Relaxed point defects in LiBa4CuC2O10 (I-42m)

Each is one defect in a periodic cell, named by the atoms that it adds and removes. Nearby atoms may have rearranged, and its site needn't be the most stable one. Unless it was free, the lattice is the bulk crystal's, which may come from another functional.

One interstitial Ba atom (Ba21C10Cu5Li5O50, charge +1, atomic moments summing to 0.9 μB), loosely relaxed in r2SCAN:
91
Lattice="8.6419 2.8806 -7.6278 -2.8806 8.6419 -7.6278 8.6419 2.8806 7.6278" pbc="T T T"
O 5.709 11.474 -13.109
O 7.872 9.391 -11.743
O 5.091 10.793 -11.07
C 3.033 8.724 -10.811
O 8.587 8.572 -9.795
O 2.926 8.623 -9.544
Ba 5.827 8.629 -9.404
Ba 8.576 11.507 -9.427
O 10.16 10.132 -8.034
Cu 11.563 11.545 -8.015
O 7.077 4.439 -7.651
Li 8.857 8.637 -7.714
O 12.894 12.875 -7.742
Cu 5.779 5.752 -7.61
O 10.272 6.983 -7.649
O 1.315 7.064 -7.593
O 4.485 7.061 -7.617
O 7.103 7.051 -7.585
Li 2.862 8.649 -7.585
O 4.435 10.203 -7.644
O 7.007 10.306 -7.627
O 10.08 12.794 -7.399
Ba 5.806 8.593 -5.851
Ba 14.419 11.562 -5.88
Ba 5.768 2.92 -5.845
Ba 8.642 5.713 -5.84
Ba 2.879 5.782 -5.801
Ba -0.009 8.617 -5.801
Ba 7.875 11.892 -5.751
Ba 11.876 7.854 -5.732
Ba 10.711 10.691 -5.715
O 2.921 8.632 -5.497
O 8.833 8.748 -5.538
O 12.224 5.25 -4.306
C 2.902 2.946 -4.171
C 8.69 2.916 -4.181
C 2.881 8.675 -4.191
C 8.711 8.673 -4.234
O 0.858 4.946 -4.056
O 6.553 5.008 -4.096
O 4.957 6.609 -4.079
C 14.487 8.625 -4.146
O 10.521 6.623 -3.804
O 6.616 10.492 -3.838
O 12.511 10.836 -3.815
O 10.919 12.451 -3.818
O 3.771 3.735 -3.656
O 9.519 3.775 -3.69
O 7.856 7.87 -3.729
O 2.068 7.904 -3.568
O 15.302 9.438 -3.584
O 3.659 9.51 -3.585
C 0.011 5.72 -3.463
C 5.757 5.804 -3.472
O 13.691 7.858 -3.48
O 9.474 9.433 -3.514
C 5.827 11.453 -3.473
C 11.463 5.816 -3.43
O 11.645 5.632 -2.165
O 5.766 5.801 -2.167
Ba 8.602 5.802 -1.875
Ba 0.022 2.876 -1.811
Ba 5.778 2.896 -1.846
Ba 2.92 5.721 -1.826
Ba 14.388 5.764 -1.77
Ba 5.772 8.646 -1.839
Ba 8.658 11.481 -1.775
Ba 11.547 8.639 -1.746
Cu 2.9 2.747 -0.08
Cu 8.539 2.928 -0.097
O 4.244 4.024 -0.1
O 7.232 4.221 -0.053
O 9.798 4.291 -0.112
Li 5.771 5.847 -0.073
O 9.939 7.341 -0.068
O 7.335 9.967 -0.05
O 1.562 1.491 -0.003
O 4.204 1.464 -0.012
Li 11.586 5.779 -0.007
O 13.093 7.328 0.04
O 7.303 7.367 -0.043
Cu 8.641 8.659 -0.037
Li 5.717 11.476 -0.034
O 4.169 7.185 0.205
Ba 8.542 5.952 1.738
Ba 5.913 2.765 1.765
O 5.818 5.68 2.178
O 11.377 5.844 2.161
O 8.17 3.583 3.268
O 10.843 5.003 4.162
O 8.508 2.999 5.411

One interstitial Cu atom (Ba20C10Cu6Li5O50, charge +2, atomic moments summing to 0.9 μB), relaxed in r2SCAN:
91
Lattice="8.6419 2.8806 -7.6278 -2.8806 8.6419 -7.6278 8.6419 2.8806 7.6278" pbc="T T T"
O 7.761 9.473 -11.679
O 4.942 10.736 -11.204
O 8.711 8.612 -9.852
O 2.848 8.714 -9.7
Ba 8.603 11.486 -9.451
Ba 5.772 8.648 -9.444
O 4.487 7.073 -7.661
O 7.077 10.207 -7.651
Li 8.64 2.881 -7.614
O 7.101 4.436 -7.648
Cu 5.802 5.758 -7.631
O 1.267 7.076 -7.604
O 7.119 7.073 -7.612
O 10.263 7.192 -7.641
Li 8.616 8.594 -7.632
Li 2.951 8.761 -7.634
O 10.252 10.081 -7.617
O 4.444 10.223 -7.618
Cu 11.509 11.464 -7.628
O 10.204 12.738 -7.645
O 12.809 12.75 -7.602
Ba 2.877 5.761 -5.968
Ba 5.767 2.857 -5.825
Ba 8.626 5.759 -5.802
Ba 5.772 8.647 -5.832
Ba -0.012 8.665 -5.824
Ba 8.604 11.494 -5.813
Ba 14.41 11.527 -5.802
O 2.896 8.697 -5.567
O 8.638 2.882 -5.497
O 8.709 8.655 -5.413
Ba 11.519 8.64 -5.053
C 2.885 2.824 -4.271
C 2.866 8.699 -4.27
C 8.637 2.88 -4.19
O 0.768 5.059 -4.231
O 4.985 6.466 -4.229
O 6.633 4.932 -4.055
O 12.331 5.03 -4.062
C 8.592 8.608 -4.115
C 14.446 8.677 -4.114
O 6.557 10.726 -4.052
O 10.705 12.26 -4.057
O 10.621 6.496 -3.922
O 12.41 10.789 -3.928
O 3.753 3.584 -3.677
O 1.997 7.939 -3.68
O 9.45 3.663 -3.569
O 7.736 7.813 -3.589
O 3.684 9.434 -3.61
O 15.304 9.471 -3.59
C 5.787 5.734 -3.522
C -0.033 5.791 -3.522
C 11.509 5.727 -3.367
O 13.657 7.933 -3.403
O 9.381 9.352 -3.405
C 11.528 11.559 -3.368
Ba 2.877 5.764 -2.582
O 5.689 5.795 -2.224
O 11.552 5.688 -2.072
Ba -0.013 2.862 -1.815
Ba 5.795 2.916 -1.825
Ba 14.405 5.735 -1.797
Ba 8.624 5.759 -1.814
Ba 5.768 8.662 -1.815
Ba 8.633 11.55 -1.796
Ba 11.52 8.644 -1.67
O 1.587 1.653 0.024
O 4.193 1.664 -0.018
Cu 2.888 2.938 0.002
Cu 8.639 2.88 -0.007
O 7.32 4.194 -0.022
O 9.952 4.178 0.014
O 4.146 4.319 0.016
Li 11.446 5.638 -0.006
Cu 2.879 5.76 -0.004
Li 5.782 5.81 -0.005
O 4.134 7.209 -0.018
O 7.277 7.333 0.014
O 9.91 7.333 -0.034
O 13.13 7.329 0.021
Cu 8.595 8.647 -0.002
O 7.295 9.969 -0.017
Ba 5.794 2.909 1.815
Ba 8.624 5.757 1.797
O 11.5 5.709 2.061
O 5.685 5.749 2.216
O 7.833 3.679 3.581
O 10.708 4.966 4.012
C 8.637 2.881 4.195
O 8.639 2.881 5.501
